Relaxed structures: I-43d Bi4Ge3O12(100) on I-4 Cu2ZnSnS4(100)

1 cell of Bi4Ge3O12(100) on 2 of Cu2ZnSnS4(100), with [001] along [001]; the film is strained by +3.1% and +2.9% in the plane and −1.3% along its normal. The learned potential PET-MAD placed the film on the substrate, for up to three pairs of terminations. DFT then relaxed up to 6 Å on each side of the interface, with the rest of the substrate held and the rest of the film rigid, and the same atoms of each slab alone.

The interface (28 Bi, 36 Cu, 21 Ge, 84 O, 72 S, 18 Sn and 18 Zn atoms), relaxed in r2SCAN+rVV10:
277
Lattice="0 10.7689 0 -10.7916 0 0 0 0 57.6" pbc="T T F"
S -8.949 4.797 6.512
S -3.553 4.797 6.512
S -7.422 6.274 6.616
S -2.027 6.274 6.616
Sn -8.668 8.341 7.727
Sn -3.272 8.341 7.727
Zn -5.405 5.524 7.902
Zn -0.009 5.524 7.902
Cu -8.528 3.329 8.102
Cu -3.132 3.329 8.102
Cu -10.445 10.395 8.492
Cu -5.049 10.395 8.492
S -9.293 1.409 9.035
S -3.897 1.409 9.035
S -6.723 4.079 9.188
S -1.327 4.079 9.188
S -6.783 9.297 9.2
S -1.387 9.297 9.2
S -9.54 6.74 9.41
S -4.144 6.74 9.41
Cu -8.086 5.37 10.505
Cu -2.69 5.37 10.505
Zn -8.018 10.751 10.498
Zn -2.622 10.751 10.498
Sn -10.755 2.68 10.59
Sn -5.36 2.68 10.59
Cu -5.447 8.118 10.653
Cu -0.051 8.118 10.653
S -6.726 6.667 11.857
S -1.33 6.667 11.857
S -9.498 9.521 11.867
S -4.102 9.521 11.867
S -6.78 1.289 11.983
S -1.385 1.289 11.983
S -9.333 4.083 11.966
S -3.938 4.083 11.966
Cu -5.396 0 13.262
Cu 0 0 13.262
Cu -8.094 2.692 13.262
Cu -2.698 2.692 13.262
Zn -5.396 5.385 13.262
Zn 0 5.385 13.262
Sn -8.094 8.077 13.262
Sn -2.698 8.077 13.262
S -9.399 1.3 14.533
S -4.003 1.3 14.533
S -6.823 4.085 14.568
S -1.428 4.085 14.568
S -9.486 6.684 14.69
S -4.091 6.684 14.69
S -6.666 9.469 14.655
S -1.27 9.469 14.655
Zn -8.094 0 15.96
Zn -2.698 0 15.96
Sn -5.396 2.692 15.96
Sn 0 2.692 15.96
Cu -8.094 5.385 15.96
Cu -2.698 5.385 15.96
Cu -5.396 8.077 15.96
Cu 0 8.077 15.96
S -6.701 6.684 17.231
S -1.305 6.684 17.231
S -9.521 9.469 17.265
S -4.125 9.469 17.265
S -6.789 1.3 17.388
S -1.393 1.3 17.388
S -9.364 4.085 17.353
S -3.968 4.085 17.353
Cu -5.396 0 18.658
Cu 0 0 18.658
Cu -8.094 2.692 18.658
Cu -2.698 2.692 18.658
Zn -5.396 5.385 18.658
Zn 0 5.385 18.658
Sn -8.094 8.077 18.658
Sn -2.698 8.077 18.658
S -9.399 1.3 19.929
S -4.003 1.3 19.929
S -6.823 4.085 19.963
S -1.428 4.085 19.963
S -9.486 6.684 20.086
S -4.091 6.684 20.086
S -6.666 9.469 20.051
S -1.27 9.469 20.051
Zn -8.094 0 21.356
Zn -2.698 0 21.356
Sn -5.396 2.692 21.356
Sn 0 2.692 21.356
Cu -8.094 5.385 21.356
Cu -2.698 5.385 21.356
Cu -5.396 8.077 21.356
Cu 0 8.077 21.356
S -6.701 6.684 22.627
S -1.305 6.684 22.627
S -9.364 4.085 22.749
S -3.968 4.085 22.749
S -9.521 9.469 22.661
S -4.125 9.469 22.661
S -6.789 1.3 22.784
S -1.393 1.3 22.784
Cu -5.396 0 24.054
Cu 0 0 24.054
Cu -8.094 2.692 24.054
Cu -2.698 2.692 24.054
Zn -5.396 5.385 24.054
Zn 0 5.385 24.054
Sn -8.094 8.077 24.054
Sn -2.698 8.077 24.054
S -9.403 1.31 25.298
S -4.02 1.32 25.335
S -6.827 4.097 25.378
S -1.456 4.111 25.351
S -6.641 9.457 25.448
S -1.251 9.451 25.437
S -9.486 6.7 25.493
S -4.126 6.699 25.47
Sn -0.006 2.717 26.714
Cu -2.748 5.415 26.739
Zn -2.769 10.678 26.711
Zn -8.094 10.761 26.693
Sn -5.373 2.747 26.791
Cu -8.039 5.459 26.764
Cu -0.068 8.024 26.805
Cu -5.394 8.082 26.803
S -9.462 9.427 28.014
S -1.417 1.241 28.083
S -9.391 4.152 28.089
S -6.683 6.722 28.136
S -1.426 6.707 28.056
S -3.911 9.249 28.12
S -6.891 1.367 28.183
S -3.965 4.158 28.21
Cu -5.388 10.688 28.541
Cu -10.384 0.354 28.982
Cu -2.343 2.981 29.1
Zn -0.173 5.32 29.397
Cu -8.176 2.822 29.473
Zn -5.227 5.612 29.624
Sn -8.19 8.01 29.553
Sn -2.112 8.398 29.814
O -9.523 1.505 30.269
S -6.834 4.219 30.546
S -10.027 7.03 30.723
S -1.245 3.792 30.824
S -3.75 6.712 31.03
O -7.173 8.72 31.127
Ge -10.47 2.331 31.467
O -6.453 3.793 32.142
Bi -6.871 1.647 32.307
O -9.241 3.011 32.548
Bi -8.73 5.194 32.516
O -0.634 1.255 32.555
O -9.143 10.237 32.603
O -4.77 1.545 32.675
Ge -7.868 9.052 32.72
O -10.786 5.224 33.087
Bi -0.409 10.009 33.133
O -2.895 10.143 33.246
Bi -3.964 8.117 33.292
O -1.98 7.488 33.535
O -6.589 9.982 33.524
O -8.281 7.548 33.553
Ge -3.773 0.787 33.856
Ge -1 6.149 34.112
O -7.068 2.039 34.375
O -2.793 2.098 34.591
O -8.306 4.885 34.645
Bi -0.653 2.591 34.759
Bi -4.041 4.288 34.876
O -1.935 4.851 34.903
O -0.34 0.292 35.152
O -4.393 6.514 35.165
O -4.593 0.101 35.28
Ge -7.714 3.388 35.31
O -0.008 6.973 35.317
Bi -6.7 10.558 35.631
Bi -8.63 7.137 35.684
O -9.096 9.264 35.762
O -6.331 8.432 35.931
O -9.082 2.663 36.133
O -6.25 3.919 36.146
Ge -5.022 7.45 36.539
Ge -10.418 10.129 36.508
O -1.014 2.634 36.906
O -3.676 4.109 36.945
O -3.688 8.363 37.247
O -0.931 9.185 37.237
Bi -1.35 7.039 37.407
Bi -3.269 10.509 37.408
O -9.654 0.294 37.795
Ge -2.309 3.392 37.816
O -5.757 6.48 37.808
O -10.001 6.83 37.829
O -5.409 10.717 37.833
Bi -9.444 2.43 38.23
Bi -5.969 4.341 38.227
O -7.294 2.012 38.392
O -8.118 4.764 38.391
O -3.05 2.055 38.693
O -1.569 4.728 38.695
Ge -6.362 0.698 39.11
Ge -9.049 6.08 39.108
O -1.571 7.434 39.524
O -3.05 10.107 39.525
O -8.118 7.395 39.826
O -7.293 10.152 39.827
Bi -5.97 7.82 39.99
Bi -9.443 9.73 39.987
O -9.652 1.098 40.421
O -5.407 1.447 40.388
O -10.002 5.331 40.386
O -5.76 5.681 40.409
Ge -2.311 8.77 40.403
Bi -3.266 1.654 40.809
Bi -1.35 5.122 40.812
O -0.928 2.977 40.981
O -3.691 3.8 40.969
O -3.649 8.03 41.281
O -0.972 9.509 41.278
Ge -10.402 2.05 41.699
Ge -5.009 4.727 41.686
O -6.366 8.037 42.108
O -9.042 9.516 42.104
O -9.084 2.979 42.415
O -6.327 3.801 42.405
Bi -6.746 1.655 42.575
Bi -8.665 5.125 42.576
O -0.361 1.096 42.976
O -4.605 1.445 42.997
O -0.013 5.332 43.001
O -4.258 5.678 42.963
Ge -7.705 8.777 42.984
Bi -4.049 7.814 43.398
Bi -0.574 9.726 43.395
O -1.898 7.396 43.56
O -2.722 10.148 43.559
O -8.445 7.44 43.861
O -6.965 10.112 43.863
Ge -3.689 0.68 44.275
Ge -0.938 6.109 44.278
O -6.981 2.034 44.706
O -8.24 4.789 44.652
Bi -0.553 2.438 45.021
O -2.749 1.903 45.086
Bi -4.075 4.463 45.218
O -1.832 4.953 45.275
O -0.14 0.305 45.394
O -10.764 6.741 45.624
O -4.628 10.714 45.569
Ge -7.618 3.39 45.684
O -4.072 6.627 45.697
Bi -6.816 10.477 45.938
Bi -8.496 6.992 45.957
O -9.395 2.996 46.1
O -6.328 8.315 46.128
O -9.028 9.138 46.059
O -6.194 4.515 46.192
Ge -10.266 10.174 46.777
Ge -4.941 7.558 46.967
O -0.941 2.281 47.127
O -3.648 3.982 47.283
Bi -2.789 10.64 47.348
O -7.323 2.63 47.404
Bi -1.307 6.418 47.478
O -0.913 9.44 47.473
O -3.823 8.733 47.654
O -9.289 0.403 47.808
Ge -2.246 3.128 48.012
Bi -9.389 2.484 48.128
O -5.559 6.486 48.182
O -10.143 6.788 48.238
Bi -5.976 4.397 48.31
O -8.171 4.969 48.429
O -1.259 4.527 48.531
O -2.934 1.72 48.787
Ge -9.225 5.902 49.439
O -9.373 5.919 51.063

The strained slab of I-43d Bi4Ge3O12(100) alone (28 Bi, 21 Ge and 84 O atoms), relaxed in r2SCAN+rVV10:
133
Lattice="0 10.7689 0 -10.7916 0 0 0 0 34.56" pbc="T T F"
O -10.185 1.936 6.657
Ge -10.229 1.915 8.285
O -6.046 8.182 8.883
O -8.829 9.885 9.164
O -0.353 0.916 9.387
O -9.364 2.957 9.382
Bi -8.725 5.107 9.367
O -0.018 5.572 9.482
Bi -6.794 1.723 9.567
Ge -7.434 8.87 9.673
O -4.724 1.834 9.866
O -2.259 7.3 10.039
Bi -10.706 9.779 10.206
O -2.995 10.173 10.25
O -6.941 3.8 10.274
Bi -4.183 8.309 10.335
O -8.319 7.482 10.383
O -6.577 10.184 10.553
Ge -1.083 6.181 10.705
Ge -3.723 0.858 10.908
O -1.838 4.789 11.541
O -8.827 4.933 11.488
O -7.279 1.738 11.605
O -2.674 2.107 11.597
Bi -0.518 2.624 11.714
Bi -3.994 4.301 11.716
O -0.28 0.368 12.045
Ge -7.701 3.507 11.996
O -0.138 7.042 11.97
O -4.204 6.474 12.115
O -4.633 0.243 12.303
Bi -8.782 7.037 12.446
O -9.263 9.288 12.389
O -6.133 8.364 12.521
Bi -6.735 10.548 12.675
O -9.105 2.883 13.01
O -6.348 4.147 12.964
Ge -4.966 7.414 13.398
Ge -10.422 10.173 13.387
O -0.962 2.691 13.811
O -3.643 4.138 13.791
O -3.679 8.396 14.114
O -0.922 9.217 14.105
Bi -1.341 7.072 14.275
Bi -3.26 10.542 14.275
O -9.645 0.326 14.663
Ge -2.3 3.425 14.683
O -5.748 6.513 14.676
O -9.992 6.862 14.697
O -5.4 10.749 14.7
Bi -9.435 2.462 15.098
Bi -5.96 4.373 15.094
O -7.285 2.044 15.26
O -8.109 4.796 15.258
O -3.041 2.087 15.56
O -1.56 4.76 15.562
Ge -6.353 0.73 15.978
Ge -9.04 6.112 15.975
O -1.562 7.466 16.392
O -3.041 10.139 16.392
O -8.109 7.427 16.693
O -7.284 10.184 16.695
Bi -5.961 7.852 16.858
Bi -9.434 9.762 16.855
O -9.643 1.13 17.289
O -5.398 1.479 17.256
O -9.992 5.363 17.254
O -5.751 5.713 17.277
Ge -2.302 8.802 17.27
Bi -3.257 1.686 17.677
Bi -1.341 5.155 17.68
O -0.919 3.009 17.849
O -3.682 3.833 17.837
O -3.64 8.062 18.149
O -0.963 9.542 18.145
Ge -10.393 2.082 18.567
Ge -5 4.76 18.553
O -6.357 8.069 18.976
O -9.033 9.549 18.972
O -9.075 3.011 19.283
O -6.318 3.833 19.273
Bi -6.737 1.687 19.443
Bi -8.656 5.157 19.444
O -0.352 1.128 19.844
O -4.249 5.711 19.831
O -4.596 1.478 19.865
O -0.004 5.364 19.868
Ge -7.696 8.809 19.851
Bi -4.04 7.847 20.266
Bi -0.565 9.758 20.262
O -1.889 7.429 20.428
O -2.713 10.181 20.426
O -8.436 7.472 20.728
O -6.956 10.145 20.731
Ge -3.68 0.712 21.142
Ge -0.929 6.142 21.146
O -8.231 4.822 21.519
O -6.972 2.067 21.573
Bi -0.544 2.47 21.889
O -2.74 1.935 21.954
Bi -4.066 4.495 22.085
O -1.823 4.985 22.142
O -0.131 0.337 22.261
O -4.619 10.746 22.437
O -10.755 6.774 22.491
Ge -7.609 3.423 22.551
O -4.063 6.659 22.564
Bi -8.487 7.025 22.825
Bi -6.807 10.509 22.806
O -9.019 9.171 22.927
O -9.386 3.028 22.968
O -6.319 8.347 22.996
O -6.185 4.547 23.06
Ge -10.257 10.207 23.644
Ge -4.932 7.59 23.835
O -0.932 2.313 23.995
O -3.639 4.015 24.151
Bi -2.78 10.672 24.216
O -7.314 2.663 24.271
Bi -1.298 6.451 24.345
O -0.904 9.473 24.341
O -3.814 8.765 24.521
O -9.28 0.435 24.676
Ge -2.237 3.16 24.879
Bi -9.38 2.516 24.996
O -5.55 6.518 25.05
O -10.134 6.82 25.106
Bi -5.967 4.429 25.178
O -8.162 5.001 25.297
O -1.25 4.559 25.398
O -2.925 1.752 25.655
Ge -9.216 5.935 26.307
O -9.364 5.952 27.931

The interface (28 Bi, 36 Cu, 21 Ge, 84 O, 72 S, 18 Sn and 18 Zn atoms), relaxed in r2SCAN+rVV10:
277
Lattice="0 10.7689 0 -10.7916 0 0 0 0 60.48" pbc="T T F"
S -6.854 6.584 7.74
S -1.458 6.584 7.74
S -9.363 9.623 7.676
S -3.967 9.623 7.676
Sn -8.13 8.156 8.989
Sn -2.735 8.156 8.989
Zn -5.644 5.97 9.44
Zn -0.248 5.97 9.44
Cu -10.537 10.191 9.382
Cu -5.141 10.191 9.382
Cu -8.105 2.675 10.207
Cu -2.709 2.675 10.207
S -9.551 1.166 10.533
S -4.156 1.166 10.533
S -6.653 4.163 10.586
S -1.258 4.163 10.586
S -9.369 6.748 10.684
S -3.973 6.748 10.684
S -6.733 9.38 10.664
S -1.338 9.38 10.664
Cu -10.773 8.05 11.944
Cu -5.377 8.05 11.944
Sn -10.763 2.676 12.049
Sn -5.367 2.676 12.049
Cu -8.063 5.372 11.961
Cu -2.667 5.372 11.961
Zn -8.083 10.719 11.958
Zn -2.687 10.719 11.958
S -6.69 6.687 13.26
S -1.294 6.687 13.26
S -9.53 9.462 13.298
S -4.134 9.462 13.298
S -6.816 1.28 13.423
S -1.42 1.28 13.423
S -9.329 4.11 13.394
S -3.933 4.11 13.394
Cu -5.396 0 14.687
Cu 0 0 14.687
Cu -8.094 2.692 14.687
Cu -2.698 2.692 14.687
Zn -5.396 5.385 14.687
Zn 0 5.385 14.687
Sn -8.094 8.077 14.687
Sn -2.698 8.077 14.687
S -9.399 1.3 15.957
S -4.003 1.3 15.957
S -6.823 4.085 15.992
S -1.428 4.085 15.992
S -9.486 6.684 16.114
S -4.091 6.684 16.114
S -6.666 9.469 16.079
S -1.27 9.469 16.079
Zn -8.094 0 17.385
Zn -2.698 0 17.385
Sn -5.396 2.692 17.385
Sn 0 2.692 17.385
Cu -8.094 5.385 17.385
Cu -2.698 5.385 17.385
Cu -5.396 8.077 17.385
Cu 0 8.077 17.385
S -6.701 6.684 18.655
S -1.305 6.684 18.655
S -9.521 9.469 18.69
S -4.125 9.469 18.69
S -6.789 1.3 18.812
S -1.393 1.3 18.812
S -9.364 4.085 18.777
S -3.968 4.085 18.777
Cu -5.396 0 20.082
Cu 0 0 20.082
Cu -8.094 2.692 20.082
Cu -2.698 2.692 20.082
Zn -5.396 5.385 20.082
Zn 0 5.385 20.082
Sn -8.094 8.077 20.082
Sn -2.698 8.077 20.082
S -9.399 1.3 21.353
S -4.003 1.3 21.353
S -6.823 4.085 21.388
S -1.428 4.085 21.388
S -9.486 6.684 21.51
S -4.091 6.684 21.51
S -6.666 9.469 21.475
S -1.27 9.469 21.475
Zn -8.094 0 22.78
Zn -2.698 0 22.78
Sn -5.396 2.692 22.78
Sn 0 2.692 22.78
Cu -8.094 5.385 22.78
Cu -2.698 5.385 22.78
Cu -5.396 8.077 22.78
Cu 0 8.077 22.78
S -6.701 6.684 24.051
S -1.305 6.684 24.051
S -9.521 9.469 24.085
S -4.125 9.469 24.085
S -6.789 1.3 24.208
S -1.393 1.3 24.208
S -9.364 4.085 24.173
S -3.968 4.085 24.173
Cu -5.396 0 25.478
Cu 0 0 25.478
Cu -8.094 2.692 25.478
Cu -2.698 2.692 25.478
Zn -5.396 5.385 25.478
Zn 0 5.385 25.478
Sn -8.094 8.077 25.478
Sn -2.698 8.077 25.478
S -9.399 1.31 26.745
S -3.996 1.296 26.771
S -6.811 4.044 26.78
S -1.46 4.091 26.782
S -9.533 6.708 26.895
S -4.101 6.693 26.903
S -6.668 9.49 26.856
S -1.327 9.506 26.903
Cu -8.164 5.327 28.077
Zn -8.121 0.002 28.186
Sn -5.414 2.639 28.217
Sn -0.069 2.649 28.159
Cu -2.784 5.321 28.203
Cu -5.387 8.117 28.176
Cu -0.041 8.095 28.209
Zn -2.794 10.745 28.275
S -6.735 6.631 29.286
S -1.473 6.756 29.4
S -9.404 9.371 29.437
S -9.522 4.197 29.533
S -4.295 9.539 29.623
S -6.693 1.151 29.748
S -1.354 1.229 29.7
S -3.965 3.986 29.666
Cu -8.14 2.673 30.028
Cu -2.152 3.088 30.577
Zn -5.16 5.7 30.554
Cu -0.304 10.2 30.573
Zn -0.115 5.658 30.883
Sn -7.564 8.409 30.884
Sn -2.816 8.121 30.954
Cu -5.687 10.35 31.343
O -1.252 4.339 31.78
S -9.003 6.527 31.913
S -4.351 6.845 32.31
S -1.34 9.287 32.295
O -9.443 7.696 33.021
S -5.889 0.222 33.478
Ge -1.385 4.349 33.514
O -8.898 1.646 33.826
Bi -0.112 0.843 33.948
Bi -8.805 3.688 33.991
O -0.723 5.977 33.979
O -0.552 3.014 34.252
O -2.955 4.485 34.256
O -6.719 3.854 34.378
Ge -10.234 7.114 34.517
O -2.289 0.727 34.724
Bi -6.164 8.845 34.689
Bi -3.046 6.513 35.08
O -10.772 8.618 35.166
O -4.111 8.927 35.184
O -9.037 6.13 35.284
O -5.084 6.158 35.343
Ge -5.944 4.673 35.683
Ge -3.156 10.352 35.673
O -10.542 0.719 36.033
O -9.124 3.464 36.106
Bi -2.828 2.863 36.436
O -4.973 3.372 36.428
Bi -6.236 1.323 36.499
O -4.14 0.731 36.632
O -6.605 9.745 36.746
Ge -9.882 2.097 36.914
O -2.583 5.213 36.872
O -2.188 9.504 36.893
O -6.919 5.224 37.032
Bi -0.091 9.195 37.252
Bi -8.975 5.663 37.4
O -0.552 7.066 37.408
O -8.536 7.815 37.543
O -8.528 1.384 37.772
O -0.474 2.778 37.756
Ge -1.825 6.145 38.174
Ge -7.232 8.798 38.153
O -5.902 1.401 38.611
O -3.161 2.82 38.583
O -3.132 7.077 38.875
O -5.889 7.899 38.885
Bi -5.47 5.753 39.046
Bi -3.551 9.223 39.045
O -1.063 5.199 39.433
O -7.958 9.782 39.446
Ge -4.51 2.101 39.453
O -7.61 5.545 39.47
O -1.41 9.432 39.467
Bi -8.17 1.152 39.864
Bi -0.854 3.063 39.868
O -10.319 0.729 40.029
O -9.495 3.481 40.03
O -3.77 0.765 40.333
O -5.251 3.438 40.33
Ge -8.563 4.795 40.748
Ge -0.458 10.182 40.746
O -5.251 6.155 41.162
O -3.772 8.828 41.162
O -9.494 6.11 41.465
O -10.319 8.867 41.464
Bi -0.852 6.532 41.625
Bi -8.171 8.442 41.628
O -1.411 0.162 42.024
O -7.608 4.046 42.026
Ge -4.512 7.492 42.04
O -7.961 10.581 42.047
O -1.061 4.395 42.059
Bi -5.467 3.839 42.447
Bi -3.551 0.371 42.45
O -5.892 1.693 42.607
O -3.129 2.517 42.619
O -3.173 6.753 42.916
O -5.85 8.232 42.919
Ge -7.21 0.766 43.324
Ge -1.811 3.444 43.337
O -0.452 6.746 43.742
O -8.567 8.225 43.746
O -8.528 1.693 44.043
O -0.493 2.514 44.053
Bi -0.074 0.368 44.214
Bi -8.947 3.838 44.213
O -2.214 0.161 44.639
O -6.806 4.048 44.635
O -2.562 4.397 44.614
Ge -9.906 7.485 44.621
O -6.459 10.584 44.601
Bi -2.775 6.536 45.032
Bi -6.25 8.448 45.036
O -4.923 6.114 45.197
O -4.099 8.866 45.198
O -9.166 6.149 45.501
O -10.646 8.822 45.498
Ge -5.89 4.813 45.913
Ge -3.139 10.152 45.916
O -10.441 0.704 46.289
O -9.182 3.459 46.343
Bi -2.754 3.055 46.659
O -4.95 3.59 46.724
O -4.033 0.54 46.912
Bi -6.276 1.03 46.856
O -2.341 5.188 47.031
O -6.829 5.548 47.207
Ge -9.819 2.103 47.321
O -2.173 9.521 47.262
O -6.273 9.635 47.334
Bi -9.017 5.785 47.576
Bi -10.697 9.27 47.595
O -0.805 2.497 47.738
O -0.437 7.124 47.697
O -8.395 0.978 47.83
O -8.529 7.947 47.766
Ge -1.675 6.088 48.414
Ge -7.142 8.704 48.605
O -3.142 3.212 48.765
O -5.849 1.511 48.921
O -9.524 2.863 49.041
Bi -4.99 5.622 48.986
O -3.114 6.822 49.111
Bi -3.508 9.844 49.115
O -6.024 7.529 49.292
O -0.698 5.09 49.446
Ge -4.447 2.365 49.649
Bi -0.799 3.009 49.766
O -7.76 9.776 49.82
Bi -8.177 1.096 49.948
O -1.552 9.474 49.876
O -10.372 0.524 50.067
O -3.46 0.966 50.168
O -5.135 3.773 50.425
Ge -0.635 10.36 51.077
O -0.782 10.343 52.701
